Relaxed point defects in MgO (Fm-3m)

Each is one defect in a periodic cell, named by the atoms that it adds and removes. Nearby atoms may have rearranged, and its site needn't be the most stable one. Unless it was free, the lattice is the bulk crystal's, which may come from another functional.

One O vacancy (Mg39O38, charge +2), loosely relaxed in r2SCAN:
77
Lattice="-6.3067 4.2044 6.3067 -6.3067 -6.3067 4.2044 6.3067 4.2044 6.3067" pbc="T T T"
O -2.097 -2.107 2.113
Mg -2.124 -0.015 2.105
O 0.048 0.049 2.1
Mg -4.203 -4.208 3.999
Mg -2.098 -2.104 4.206
Mg -4.203 0.025 4.191
O -2.102 0.003 4.203
Mg -0.001 0.002 4.196
O -4.203 2.12 4.213
Mg -2.123 2.11 4.216
O 0.048 2.104 4.151
O -4.202 -2.156 4.254
Mg 2.104 2.104 4.403
Mg -6.515 -4.204 6.303
O -6.26 -2.151 6.301
O -2.147 -2.152 6.302
Mg -4.204 -1.901 6.301
Mg -6.319 0.023 6.297
O -4.203 0.049 6.299
Mg -2.087 0.023 6.297
O -0.002 0.005 6.289
O -6.309 2.117 6.308
Mg -4.203 2.101 6.296
O -2.097 2.117 6.308
Mg -0.012 2.108 6.326
O 0.003 4.202 6.306
Mg 2.103 4.215 6.33
O 4.205 4.202 6.306
O 2.104 2.106 6.352
O -4.203 -2.155 8.352
O -8.409 -2.099 8.402
Mg -6.308 -2.108 8.403
Mg -2.099 -2.107 8.404
Mg -8.394 -0.005 8.383
O -6.309 -0.016 8.4
Mg -4.203 0.001 8.412
O -2.097 -0.014 8.4
Mg -0.013 -0.005 8.383
Mg -6.319 2.079 8.411
O -4.203 2.053 8.408
Mg -2.087 2.08 8.411
O -0.002 2.098 8.42
Mg 2.104 2.109 8.404
Mg -4.203 4.002 8.409
Mg 0.024 4.189 8.412
O 2.104 4.192 8.424
O -2.147 4.253 8.407
Mg -8.405 -2.097 10.509
Mg -0.001 -2.097 10.509
Mg -6.283 -0.006 10.492
O -4.204 -0.018 10.494
Mg -2.124 -0.007 10.492
O -6.304 2.1 10.505
Mg -4.203 2.076 10.517
O -2.102 2.1 10.505
Mg -0.001 2.1 10.512
Mg -2.098 4.207 10.502
O 0.003 4.208 10.509
O -4.203 4.256 10.455
O -2.147 6.309 10.458
Mg 0.025 6.314 10.523
O -10.51 -2.05 10.562
O -8.454 -0.002 10.557
O 0.048 -0.002 10.557
Mg -8.2 0 12.61
O -6.252 0 12.61
Mg -4.204 0.001 12.609
O -2.156 0.001 12.61
Mg -6.283 2.118 12.603
O -4.203 2.116 12.592
Mg -2.123 2.118 12.603
Mg -4.203 4.199 12.611
O -2.097 4.209 12.595
Mg -2.088 6.312 12.632
O -6.304 2.105 14.709
Mg -4.203 2.092 14.686
O -4.203 4.201 14.663

O in place of one Mg atom (Mg38O40, charge +2), loosely relaxed in r2SCAN:
78
Lattice="-6.3067 4.2044 6.3067 -6.3067 -6.3067 4.2044 6.3067 4.2044 6.3067" pbc="T T T"
O -2.079 -2.096 2.074
Mg -2.103 -0.001 2.101
O -0.002 -0.03 2.148
Mg -4.268 -4.211 4.2
O -4.197 -2.084 4.209
Mg -2.129 -2.108 4.203
Mg -4.2 -0.002 4.209
O -2.09 -0.006 4.212
O -4.23 2.103 4.231
Mg -2.087 2.093 4.19
O -0.002 2.069 4.2
Mg 2.083 2.093 4.191
Mg -0.002 0.005 4.281
Mg -6.312 -4.221 6.236
O -4.21 -4.224 6.303
O -6.308 -2.13 6.324
Mg -4.198 -2.128 6.303
O -2.096 -2.112 6.311
Mg -6.31 -0.165 6.314
O -4.241 0.026 6.311
Mg -2.094 -0.019 6.33
O -0.003 -0.032 6.334
Mg -4.084 2.086 6.308
O -2.078 2.095 6.307
Mg -0.002 2.084 6.328
O 2.073 2.096 6.307
O -6.31 2.375 6.304
O -6.306 3.726 6.308
O -4.169 4.172 6.306
Mg -2.029 4.201 6.302
O 4.164 4.171 6.306
O -8.413 -2.11 8.413
Mg -6.309 -2.135 8.402
O -4.206 -2.111 8.413
Mg -2.105 -2.102 8.411
Mg -8.422 -0.005 8.414
O -6.309 0.027 8.373
Mg -4.197 -0.006 8.413
O -2.105 -0.009 8.414
O -4.233 2.108 8.381
Mg -2.091 2.099 8.423
O -0.003 2.122 8.407
Mg 2.084 2.099 8.424
Mg -4.207 4.204 8.407
O -2.106 4.204 8.401
Mg -0.001 4.193 8.406
O 2.103 4.205 8.401
Mg -0.003 -0.011 8.472
Mg -6.309 2.091 8.522
Mg -0.002 6.294 10.39
O -6.31 -2.104 10.497
Mg -4.283 -2.104 10.506
O -8.418 -0.017 10.502
Mg -6.307 -0.012 10.502
O -4.196 -0.016 10.502
Mg -2.041 -0.007 10.508
O -0.001 0.124 10.506
O -6.31 2.095 10.523
Mg -4.184 2.097 10.51
O -2.116 2.121 10.514
Mg -0.003 2.117 10.502
O -4.221 4.199 10.518
Mg -2.112 4.203 10.517
O -2.079 6.308 10.537
O -0.003 4.241 10.551
Mg -6.307 2.084 12.55
Mg -8.432 -0.01 12.595
O -6.311 -0.009 12.583
Mg -4.19 -0.009 12.595
O -2.106 -0.02 12.609
O -4.213 2.095 12.618
Mg -2.112 2.076 12.609
Mg -4.219 4.187 12.636
O -2.072 4.231 12.619
Mg -2.229 6.29 12.614
O -6.309 2.072 14.666
Mg -4.207 2.102 14.718
O -4.208 4.196 14.719

O in place of one Mg atom (Mg38O40, charge -2), loosely relaxed in r2SCAN:
78
Lattice="-6.3067 4.2044 6.3067 -6.3067 -6.3067 4.2044 6.3067 4.2044 6.3067" pbc="T T T"
Mg -2.033 0.009 2.012
O -2.135 -2.097 2.107
O 0.015 0.038 2.285
Mg -4.264 -4.266 4.201
O -4.202 -2.089 4.206
Mg -2.113 -2.085 4.19
Mg -4.198 0.025 4.216
O -2.111 0.013 4.217
Mg -0.001 0.016 4.234
O -4.168 2.125 4.192
Mg -2.08 2.104 4.178
O -0.004 2.129 4.224
Mg 2.077 2.11 4.184
Mg -6.309 -4.265 6.236
O -4.204 -4.203 6.297
O -6.311 -2.125 6.31
Mg -4.177 -2.12 6.306
O -2.104 -2.112 6.291
Mg -6.308 -0.14 6.312
O -4.147 -0.05 6.312
Mg -2.083 -0.027 6.319
O 0.001 0.014 6.294
O -5.897 1.717 6.306
O -2.048 2.095 6.311
Mg -0.004 2.096 6.324
O 2.041 2.098 6.315
Mg -4.043 2.169 6.307
Mg -6.306 2.212 8.316
Mg -4.259 4.215 8.35
O -8.39 -2.089 8.389
Mg -6.311 -2.114 8.402
O -4.238 -2.102 8.391
Mg -8.409 0.018 8.412
O -6.316 -0.011 8.414
Mg -4.207 0.011 8.399
O -2.099 0.014 8.411
O -4.165 2.124 8.416
Mg -2.078 2.115 8.434
O -0.001 2.124 8.404
Mg 2.079 2.119 8.436
O -2.082 4.22 8.425
Mg -0.002 4.233 8.437
O 2.069 4.219 8.433
Mg -2.03 -2.1 8.502
Mg 0.001 -0.061 8.47
O -10.334 -2.1 10.51
Mg -8.364 -2.067 10.513
O -6.318 -2.083 10.514
Mg -4.284 -2.054 10.513
O -2.359 -2.018 10.512
O -8.394 0.027 10.508
Mg -6.313 0.041 10.494
Mg -2.061 -0.035 10.508
O -4.245 0.051 10.503
O -0.003 0.14 10.505
O -6.313 2.112 10.507
Mg -4.205 2.124 10.495
O -2.109 2.127 10.518
Mg 0.001 2.118 10.502
O -4.186 4.221 10.536
Mg -2.106 4.23 10.514
O -0.007 4.198 10.516
O -2.133 6.31 10.506
Mg 0.001 6.415 10.603
Mg -8.406 0.013 12.617
O -6.309 -0.003 12.607
Mg -4.208 0.011 12.612
O -2.104 0.013 12.606
Mg -6.305 2.1 12.578
O -4.183 2.114 12.592
Mg -2.118 2.094 12.609
Mg -4.22 4.195 12.625
O -2.098 4.238 12.621
Mg -2.271 6.376 12.616
O -0.5 7.11 12.616
O -6.291 2.135 14.529
O -4.202 4.213 14.716
Mg -4.26 2.11 14.774

O in place of one Mg atom (Mg38O40, charge -4), loosely relaxed in r2SCAN:
78
Lattice="-6.3067 4.2044 6.3067 -6.3067 -6.3067 4.2044 6.3067 4.2044 6.3067" pbc="T T T"
Mg -1.858 -0.006 1.636
O -2.138 -2.13 2.087
O 0.08 0.081 2.284
Mg -4.24 -4.26 4.197
O -4.181 -2.119 4.195
Mg -2.088 -2.053 4.156
Mg -4.195 0.028 4.239
Mg -0.033 -0.002 4.217
O -4.144 2.126 4.186
Mg -2.088 2.052 4.156
O -0.007 2.107 4.235
Mg 2.092 2.109 4.198
O -2.099 0.011 4.254
Mg -6.291 -4.244 6.235
O -4.174 -4.214 6.3
O -6.312 -2.171 6.305
Mg -4.098 -2.164 6.339
O -2.053 -2.161 6.265
Mg -6.252 -0.213 6.323
O -4.021 -0.204 6.332
Mg -2.055 -0.098 6.349
O 0.015 0.014 6.302
O -5.774 1.518 6.311
Mg -4.029 2.117 6.311
O -2.041 2.088 6.312
Mg -0.017 2.071 6.324
O 2.053 2.082 6.32
O -0.06 4.184 6.316
Mg -6.305 2.357 7.942
O -4.306 -2.158 8.395
O -8.402 -2.114 8.389
Mg -6.334 -2.148 8.397
O -6.341 -0.112 8.42
Mg -8.385 0.002 8.415
Mg -4.212 -0.022 8.405
O -2.053 0.049 8.415
Mg -2.076 2.118 8.411
O 0.005 2.109 8.395
Mg 2.103 2.144 8.434
O -4.135 2.158 8.403
Mg -4.221 4.226 8.356
O -2.08 4.219 8.427
O 1.998 4.198 8.448
Mg 0.023 -0.046 8.467
Mg -0.016 4.257 8.479
Mg -1.865 -2.12 8.868
O -10.325 -2.103 10.504
Mg -8.366 -2.079 10.51
Mg -4.423 -2.068 10.512
O -2.695 -1.61 10.51
O -8.405 0.012 10.493
Mg -6.352 0.103 10.459
Mg -2.105 0.142 10.5
O 0.007 0.15 10.501
O -4.384 0.194 10.482
O -2.117 2.147 10.51
Mg 0.038 2.106 10.497
O -6.343 2.161 10.537
Mg -4.28 2.161 10.46
O -0.012 4.102 10.515
O -4.179 4.226 10.546
Mg -2.076 4.209 10.515
O -2.134 6.266 10.531
Mg -0.001 6.558 10.995
O -6.313 -0.013 12.552
Mg -4.222 -0.026 12.583
O -2.079 0.04 12.607
Mg -6.308 2.054 12.592
O -4.18 2.114 12.593
Mg -2.129 2.084 12.615
Mg -4.236 4.169 12.627
O -2.118 4.162 12.623
Mg -2.229 6.193 12.622
O -0.893 7.498 12.617
Mg -8.352 0.025 12.657
O -6.226 2.163 14.526
O -4.185 4.21 14.713
Mg -4.223 2.096 14.755

O in place of one Mg atom (Mg38O40, charge +1, atomic moments summing to 0.9 μB), loosely relaxed in r2SCAN:
78
Lattice="-6.3067 4.2044 6.3067 -6.3067 -6.3067 4.2044 6.3067 4.2044 6.3067" pbc="T T T"
O -2.089 -2.096 2.082
Mg -2.095 -0.005 2.073
O -0.001 -0.017 2.219
Mg -4.246 -4.248 4.2
O -4.203 -2.09 4.211
Mg -2.125 -2.104 4.206
Mg -4.201 0.01 4.208
O -2.106 -0.003 4.216
O -4.222 2.108 4.222
Mg -2.089 2.096 4.194
O -0.003 2.087 4.21
Mg 2.083 2.096 4.193
Mg -0.005 0.009 4.268
Mg -6.308 -4.244 6.258
O -4.209 -4.222 6.301
O -6.309 -2.129 6.314
Mg -4.201 -2.124 6.305
O -2.114 -2.107 6.305
Mg -6.308 -0.139 6.313
O -4.237 0.032 6.309
Mg -2.097 -0.017 6.327
O -0.003 -0.02 6.326
Mg -4.089 2.123 6.307
O -2.067 2.085 6.313
Mg -0.002 2.082 6.325
O 2.061 2.082 6.311
O -6.313 2.262 6.294
O -6.318 3.646 6.266
O -4.059 4.187 6.307
O 4.057 4.184 6.305
O -8.394 -2.108 8.395
Mg -6.308 -2.128 8.399
O -4.223 -2.108 8.397
Mg -2.097 -2.106 8.436
Mg -8.415 -0.002 8.41
O -6.308 0.033 8.374
Mg -4.201 -0.002 8.411
O -2.104 -0.009 8.415
O -4.221 2.106 8.389
Mg -2.091 2.098 8.427
O -0.003 2.109 8.42
Mg 2.086 2.099 8.428
Mg -4.218 4.199 8.377
O -2.091 4.203 8.419
Mg -0.003 4.2 8.411
O 2.083 4.204 8.42
Mg -0.003 -0.042 8.461
Mg -6.308 2.116 8.508
Mg -0.003 6.315 10.397
Mg -8.35 -2.096 10.504
O -6.308 -2.105 10.502
Mg -4.267 -2.099 10.508
O -8.401 0.006 10.501
Mg -6.309 -0.002 10.504
O -4.216 0.004 10.501
Mg -2.065 -0.046 10.507
O -0.003 0.101 10.51
O -6.307 2.101 10.524
Mg -4.185 2.098 10.512
O -2.104 2.113 10.517
Mg 0.001 2.117 10.514
O -4.206 4.2 10.52
Mg -2.108 4.213 10.515
O -2.092 6.31 10.527
O -0.003 4.24 10.551
Mg -8.424 -0.004 12.596
O -6.308 -0.012 12.582
Mg -4.192 -0.005 12.597
O -2.101 -0.018 12.609
Mg -6.31 2.091 12.565
O -4.198 2.098 12.611
Mg -2.11 2.081 12.613
Mg -4.216 4.187 12.634
O -2.075 4.237 12.615
Mg -2.225 6.325 12.613
O -6.31 2.077 14.606
Mg -4.215 2.099 14.744
O -4.206 4.197 14.721

O in place of one Mg atom (Mg38O40, charge -1, atomic moments summing to 0.9 μB), loosely relaxed in r2SCAN:
78
Lattice="-6.3067 4.2044 6.3067 -6.3067 -6.3067 4.2044 6.3067 4.2044 6.3067" pbc="T T T"
Mg -2.066 0.012 2.032
O -2.095 -2.092 2.077
O 0.001 -0.01 2.246
Mg -4.262 -4.269 4.2
O -4.2 -2.084 4.202
Mg -2.125 -2.088 4.201
Mg -4.19 0.014 4.212
O -2.11 0.008 4.216
Mg -0.004 0.016 4.235
O -4.188 2.113 4.199
Mg -2.078 2.104 4.181
O -0.002 2.111 4.209
Mg 2.074 2.105 4.186
Mg -6.312 -4.263 6.227
O -4.207 -4.211 6.3
O -6.308 -2.108 6.309
Mg -4.193 -2.116 6.301
O -2.113 -2.109 6.3
Mg -6.314 -0.115 6.312
O -4.185 -0.009 6.312
Mg -2.089 -0.02 6.32
O -0.002 -0.003 6.308
O -5.981 1.859 6.313
O -2.045 2.091 6.31
Mg -0.001 2.089 6.321
O 2.05 2.096 6.312
Mg -4.035 2.165 6.309
O -4.027 4.198 6.305
Mg -4.245 4.207 8.345
O -8.384 -2.092 8.386
Mg -6.309 -2.115 8.394
O -4.237 -2.102 8.384
Mg -8.414 0.012 8.406
O -6.309 0.023 8.403
Mg -4.199 0.006 8.407
O -2.103 0.006 8.41
O -4.185 2.115 8.414
Mg -2.078 2.111 8.435
O -0.002 2.123 8.407
Mg 2.077 2.111 8.43
O -2.078 4.22 8.43
Mg -0.003 4.211 8.42
O 2.071 4.214 8.433
Mg -2.068 -2.092 8.478
Mg -0.004 -0.058 8.477
Mg -6.287 2.152 8.488
Mg 0.018 6.347 10.434
Mg -8.366 -2.07 10.508
O -6.318 -2.087 10.505
Mg -4.285 -2.057 10.509
O -2.363 -2.024 10.51
O -8.388 0.031 10.501
Mg -6.311 0.024 10.507
Mg -2.058 -0.038 10.508
O -4.246 0.05 10.504
O 0 0.13 10.504
O -6.314 2.108 10.531
Mg -4.19 2.121 10.515
O -2.111 2.13 10.519
Mg -0.001 2.11 10.505
O -4.195 4.218 10.529
Mg -2.11 4.226 10.519
O 0.001 4.223 10.528
O -2.098 6.316 10.533
Mg -8.422 0.009 12.605
O -6.31 -0.009 12.593
Mg -4.194 0.008 12.598
O -2.105 0.002 12.609
Mg -6.308 2.103 12.586
O -4.188 2.109 12.608
Mg -2.109 2.092 12.611
Mg -4.219 4.196 12.628
O -2.092 4.249 12.62
Mg -2.256 6.405 12.613
O -0.394 7.254 12.6
O -6.306 2.086 14.574
O -4.206 4.207 14.718
Mg -4.242 2.103 14.778

Mg in place of one O atom (Mg40O38, charge +2), loosely relaxed in r2SCAN:
78
Lattice="-6.3067 4.2044 6.3067 -6.3067 -6.3067 4.2044 6.3067 4.2044 6.3067" pbc="T T T"
O -2.118 -2.099 2.095
Mg -2.12 0.009 2.091
O -0.051 -0.028 2.072
Mg -4.219 -4.199 4.148
O -4.208 -2.104 4.2
Mg -2.114 -2.043 4.153
Mg -4.201 0.005 4.182
O -2.102 0.02 4.192
Mg -0.023 0.025 4.189
O -4.201 2.107 4.187
Mg -2.123 2.114 4.202
O -0.056 2.137 4.233
Mg 1.841 2.348 4.581
Mg -4.206 2.032 6.222
Mg -6.371 -4.194 6.289
O -6.319 -2.098 6.297
Mg -4.218 -2.05 6.283
O -2.068 -2.054 6.272
Mg -6.302 0.004 6.301
O -4.206 -0.007 6.279
Mg -2.098 0.016 6.29
O 0.017 0.042 6.291
O -6.319 2.107 6.284
O -2.131 2.121 6.327
Mg -0.088 2.118 6.39
O 2.081 2.131 6.416
Mg -4.456 3.838 8.159
O -8.431 -2.089 8.403
Mg -6.374 -2.053 8.39
O -4.234 -2.062 8.427
Mg -2.115 -2.081 8.384
Mg -8.434 0.004 8.391
O -6.322 -0.004 8.384
Mg -4.197 -0.014 8.386
O -2.1 -0.004 8.392
Mg -0.011 0.01 8.404
Mg -6.389 2.033 8.398
O -4.228 2.001 8.39
Mg -2.115 2.072 8.417
O -0.034 2.126 8.431
Mg 2.091 2.111 8.433
Mg 0.031 4.21 8.415
O 2.107 4.216 8.421
O -2.173 4.282 8.412
Mg -3.442 5.555 9.169
Mg -0.061 -2.09 10.444
Mg -6.228 0.005 10.431
O -4.207 4.291 10.441
O -2.164 6.31 10.431
O -10.543 -2.127 10.464
Mg -8.428 -2.087 10.493
O -6.315 -2.089 10.522
O -2.123 -2.107 10.484
O -8.379 0.024 10.465
O -4.188 0.014 10.501
Mg -2.108 0.008 10.494
O -0.009 -0.002 10.503
O -6.295 2.119 10.497
Mg -4.203 2.086 10.511
O -2.116 2.114 10.5
Mg 0.005 2.091 10.51
O 0 4.221 10.501
Mg 0.03 6.32 10.499
Mg -4.197 -2.025 10.588
Mg -2.014 4.128 10.594
Mg -8.024 0.25 12.361
O -6.189 0.025 12.588
Mg -4.17 0.023 12.614
O -2.11 0.011 12.602
O -4.187 2.148 12.592
Mg -2.113 2.105 12.616
Mg -6.227 2.198 12.601
Mg -4.2 4.229 12.644
O -2.112 4.229 12.605
Mg -2.106 6.321 12.63
O -6.323 2.101 14.681
Mg -4.211 2.106 14.698
O -4.22 4.207 14.715

Mg in place of one O atom (Mg40O38, charge +4), loosely relaxed in r2SCAN:
78
Lattice="-6.3067 4.2044 6.3067 -6.3067 -6.3067 4.2044 6.3067 4.2044 6.3067" pbc="T T T"
O -2.1 -2.098 2.118
Mg -2.125 -0.002 2.107
O 0.035 0.063 2.079
Mg -4.226 -4.198 3.985
O 0.016 2.135 4.145
O -4.211 -2.151 4.242
Mg -2.107 -2.057 4.169
Mg -4.193 0.034 4.178
O -2.093 0.023 4.197
Mg -0.02 0.023 4.188
O -4.197 2.127 4.198
Mg -2.132 2.122 4.21
Mg 1.867 2.353 4.685
Mg -4.203 2.03 6.216
Mg -6.53 -4.177 6.273
O -6.279 -2.134 6.285
O -2.146 -2.119 6.271
Mg -4.227 -1.891 6.263
Mg -6.316 0.031 6.298
O -4.209 0.035 6.271
Mg -2.089 0.029 6.283
O 0.005 0.046 6.28
O -6.318 2.125 6.294
O -2.126 2.137 6.326
O -0.002 4.209 6.318
Mg -0.091 2.123 6.419
Mg 2.117 4.282 6.427
O 2.089 2.133 6.475
Mg -4.41 3.747 8.16
O -4.229 -2.121 8.334
O -8.423 -2.088 8.398
Mg -6.364 -2.066 8.38
Mg -2.109 -2.084 8.381
Mg -8.419 -0.001 8.378
O -6.325 -0.023 8.386
Mg -4.199 -0.033 8.392
O -2.097 -0.024 8.384
Mg -0.022 0.001 8.381
O -4.222 1.949 8.399
Mg -6.379 2.011 8.411
Mg -2.114 2.033 8.418
O -0.046 2.128 8.446
Mg 0.065 4.204 8.422
O 2.114 4.207 8.448
O -2.276 4.357 8.387
Mg 2.095 2.121 8.452
Mg -3.476 5.544 9.208
Mg -6.214 -0.009 10.43
O -4.225 4.332 10.418
O -2.243 6.333 10.379
O -10.539 -2.059 10.504
Mg -8.423 -2.081 10.48
O -2.121 -2.111 10.493
Mg -0.051 -2.087 10.451
O -8.453 0.018 10.521
O -4.185 -0.013 10.488
Mg -2.125 -0.005 10.478
O 0.031 -0.001 10.539
O -6.295 2.108 10.499
Mg -4.203 2.053 10.514
O -2.118 2.11 10.493
Mg -0.002 2.093 10.508
O -0.006 4.232 10.498
Mg 0.06 6.328 10.508
Mg -2.007 4.117 10.599
Mg -7.957 0.208 12.395
O -6.15 0.012 12.594
Mg -4.162 0.025 12.618
O -2.149 0.011 12.598
Mg -2.133 2.12 12.611
Mg -6.213 2.197 12.594
O -4.186 2.155 12.574
Mg -4.203 4.227 12.646
O -2.107 4.237 12.595
Mg -2.095 6.328 12.672
O -6.323 2.099 14.675
Mg -4.207 2.101 14.674
O -4.219 4.206 14.669

Mg in place of one O atom (Mg40O38, charge -2), loosely relaxed in r2SCAN:
78
Lattice="-6.3067 4.2044 6.3067 -6.3067 -6.3067 4.2044 6.3067 4.2044 6.3067" pbc="T T T"
O -2.106 -2.087 2.041
O -0.112 -0.083 2.011
Mg -2.112 0.009 2.088
Mg -3.834 -3.844 3.89
O -4.135 -1.903 3.984
Mg 0.071 0.076 4.127
Mg 2.058 2.068 4.107
Mg -2.018 -2.01 4.193
Mg -4.195 0.031 4.193
O -2.088 0.042 4.196
O -4.236 2.078 4.205
Mg -2.207 2.129 4.319
O -0.232 2.192 4.407
Mg -4.857 -4.871 5.632
O -4.313 4.095 6.225
Mg -4.243 -2.168 6.262
O -2.056 -2.052 6.298
Mg -6.288 0.028 6.298
O -4.196 -0.008 6.29
Mg -2.093 -0.006 6.296
O 0 0.006 6.317
O -6.325 2.067 6.285
Mg -4.234 2.091 6.339
Mg -0.046 2.118 6.345
O 2.078 2.119 6.269
O -6.525 -1.919 6.372
O -2.169 2.083 6.377
Mg -6.623 -3.88 6.655
Mg -8.311 0.016 8.313
Mg 2.113 2.181 8.305
O -8.473 -2.073 8.433
O -4.2 -2.061 8.441
Mg -2.122 -2.118 8.373
O -6.243 0.031 8.38
Mg -4.183 -0.031 8.387
O -2.089 -0.035 8.406
Mg 0.021 -0.038 8.415
Mg -2.006 1.987 8.441
O 0.058 2.036 8.404
Mg -6.302 2.112 8.4
Mg 0.041 4.184 8.427
O 2.105 4.248 8.35
Mg -6.323 -2.042 8.486
O -4.177 1.995 8.452
O -1.893 3.972 8.501
Mg -3.85 3.883 8.752
O -8.197 0.101 10.289
O -6.304 -2.075 10.547
Mg -4.212 -2.098 10.479
O -2.14 -2.114 10.484
O -0.057 -0.092 10.46
Mg -6.267 0.012 10.505
O -4.2 -0.015 10.527
Mg -2.092 -0.038 10.526
O -2.085 2.024 10.539
O -6.268 2.131 10.506
O 0.039 4.21 10.527
O -2.072 6.316 10.524
Mg -0.013 6.302 10.485
Mg -8.5 -2.038 10.592
Mg -4.201 2.002 10.593
Mg 0.063 2.024 10.568
Mg -2.02 4.189 10.566
O -4.107 3.976 10.706
Mg -8.491 -0.032 12.559
O -6.314 -0.003 12.605
Mg -4.235 -0.012 12.63
O -2.207 0.022 12.65
Mg -6.319 2.11 12.604
Mg -2.206 2.173 12.621
Mg -4.228 4.217 12.625
O -2.119 4.254 12.616
Mg -2.127 6.317 12.581
Mg -0.063 8.34 12.564
O -4.24 2.055 12.672
O -4.178 4.224 14.627
O -6.326 2.084 14.686
Mg -4.235 2.099 14.736

Mg in place of one O atom (Mg40O38, charge -4), relaxed in r2SCAN:
78
Lattice="-6.3067 4.2044 6.3067 -6.3067 -6.3067 4.2044 6.3067 4.2044 6.3067" pbc="T T T"
O -2.139 -2.143 2.083
O -0.183 -0.194 2.105
Mg -2.14 -0.04 2.119
Mg -4.2 -4.202 4.025
O -4.201 -1.909 4.015
Mg 0.045 0.066 4.149
Mg -2.136 -2.158 4.248
Mg -4.199 0.037 4.16
O -2.118 0.029 4.196
O -4.198 2.065 4.166
Mg -2.139 2.127 4.248
Mg -6.266 -6.257 4.252
O -0.19 2.123 4.418
Mg 2.062 2.12 4.406
O -4.204 4.022 6.136
Mg -6.492 -4.184 6.269
Mg -4.189 -4.212 6.326
O -6.5 -1.911 6.284
Mg -4.212 -1.922 6.252
O -1.905 -1.913 6.289
Mg -6.35 0.047 6.27
Mg -2.058 0.044 6.276
O 0.039 0.046 6.33
O -4.202 0.05 6.275
Mg -4.202 2.069 6.307
O 0.025 4.213 6.338
O 4.181 4.21 6.331
O -6.262 2.083 6.351
O -2.142 2.085 6.353
Mg -0.049 2.136 6.366
O 2.102 2.128 6.369
Mg -2.154 -2.16 8.345
Mg -6.265 -2.149 8.348
O -8.429 -2.105 8.381
Mg -8.363 -0.028 8.36
O -6.265 0.015 8.358
Mg -4.205 0.025 8.4
O -2.144 0.016 8.361
Mg -0.046 -0.031 8.366
O -4.204 2.046 8.433
Mg -6.347 2.053 8.435
Mg -2.065 2.059 8.438
O 0.04 2.06 8.397
Mg 2.105 2.107 8.378
Mg -4.221 4.015 8.418
O -1.905 4.014 8.417
Mg 0.048 4.166 8.43
O 2.107 4.246 8.366
O -4.209 -1.924 8.59
O -8.204 -0.01 10.31
O -0.206 -0.009 10.319
Mg -4.204 -2.062 10.543
Mg -6.255 -0.02 10.464
O -4.203 0.043 10.548
Mg -2.155 -0.02 10.46
O -6.282 2.078 10.513
Mg -4.205 2.073 10.55
O -2.129 2.081 10.512
Mg 0.034 2.056 10.546
O 0.028 4.232 10.502
Mg -2.16 4.281 10.452
Mg -8.45 -2.046 10.571
Mg 0.055 6.33 10.556
O -4.213 4.016 10.709
O -1.889 6.326 10.707
Mg -8.204 0.009 12.61
O -6.233 0.004 12.612
Mg -4.2 0.004 12.613
O -2.163 0.004 12.611
Mg -6.256 2.151 12.593
Mg -2.149 2.152 12.588
O -2.142 4.251 12.63
O -4.201 2.066 12.66
Mg -4.205 4.204 12.651
Mg -2.057 6.339 12.656
O -6.278 2.101 14.691
Mg -4.2 2.067 14.692
O -4.203 4.184 14.667

Mg in place of one O atom (Mg40O38, charge +3, atomic moments summing to 0.4 μB), loosely relaxed in r2SCAN:
78
Lattice="-6.3067 4.2044 6.3067 -6.3067 -6.3067 4.2044 6.3067 4.2044 6.3067" pbc="T T T"
O -2.111 -2.1 2.107
Mg -2.121 0.004 2.097
O -0.021 0.012 2.074
Mg -4.224 -4.196 4.057
O -4.211 -2.126 4.222
Mg -2.114 -2.043 4.161
Mg -4.198 0.023 4.187
O -2.102 0.023 4.196
Mg -0.031 0.023 4.185
O -4.198 2.125 4.196
Mg -2.126 2.119 4.205
O -0.029 2.134 4.193
Mg 1.847 2.332 4.626
Mg -4.204 2.036 6.225
Mg -6.472 -4.19 6.285
O -6.297 -2.12 6.296
O -2.107 -2.086 6.276
Mg -4.223 -1.958 6.275
Mg -6.306 0.015 6.299
O -4.209 0.018 6.283
Mg -2.098 0.02 6.288
O 0.01 0.043 6.282
O -6.318 2.116 6.292
O -2.127 2.129 6.326
Mg -0.088 2.121 6.401
O 2.087 2.122 6.437
Mg -4.447 3.793 8.177
O -8.432 -2.086 8.399
Mg -6.374 -2.062 8.389
O -4.232 -2.1 8.381
Mg -2.11 -2.084 8.387
Mg -8.43 0.002 8.389
O -6.325 -0.013 8.385
Mg -4.196 -0.024 8.39
O -2.097 -0.013 8.389
Mg -0.015 0.005 8.395
Mg -6.387 2.025 8.404
O -4.225 1.977 8.394
Mg -2.114 2.059 8.416
O -0.037 2.124 8.439
Mg 2.092 2.115 8.437
Mg 0.043 4.206 8.417
O 2.111 4.208 8.437
O -2.202 4.314 8.397
Mg -3.422 5.551 9.177
Mg -0.059 -2.088 10.448
Mg -6.22 -0.004 10.428
O -4.219 4.327 10.403
O -2.189 6.32 10.405
O -10.54 -2.087 10.498
Mg -8.423 -2.083 10.486
O -6.31 -2.093 10.52
O -2.124 -2.11 10.488
O -8.418 0.026 10.497
O -4.186 -0.007 10.493
Mg -2.114 0.001 10.486
O 0.012 0 10.526
O -6.297 2.113 10.5
Mg -4.204 2.063 10.509
O -2.12 2.112 10.495
Mg -0.001 2.094 10.512
O 0.002 4.226 10.5
Mg 0.043 6.325 10.505
Mg -4.194 -2.036 10.605
Mg -2 4.118 10.595
Mg -7.972 0.242 12.371
O -6.163 0.019 12.592
Mg -4.169 0.02 12.617
O -2.14 0.012 12.599
Mg -2.121 2.109 12.613
Mg -6.218 2.2 12.6
O -4.186 2.153 12.578
Mg -4.202 4.225 12.649
O -2.11 4.231 12.598
Mg -2.101 6.325 12.647
O -6.32 2.102 14.679
Mg -4.21 2.109 14.689
O -4.221 4.209 14.693
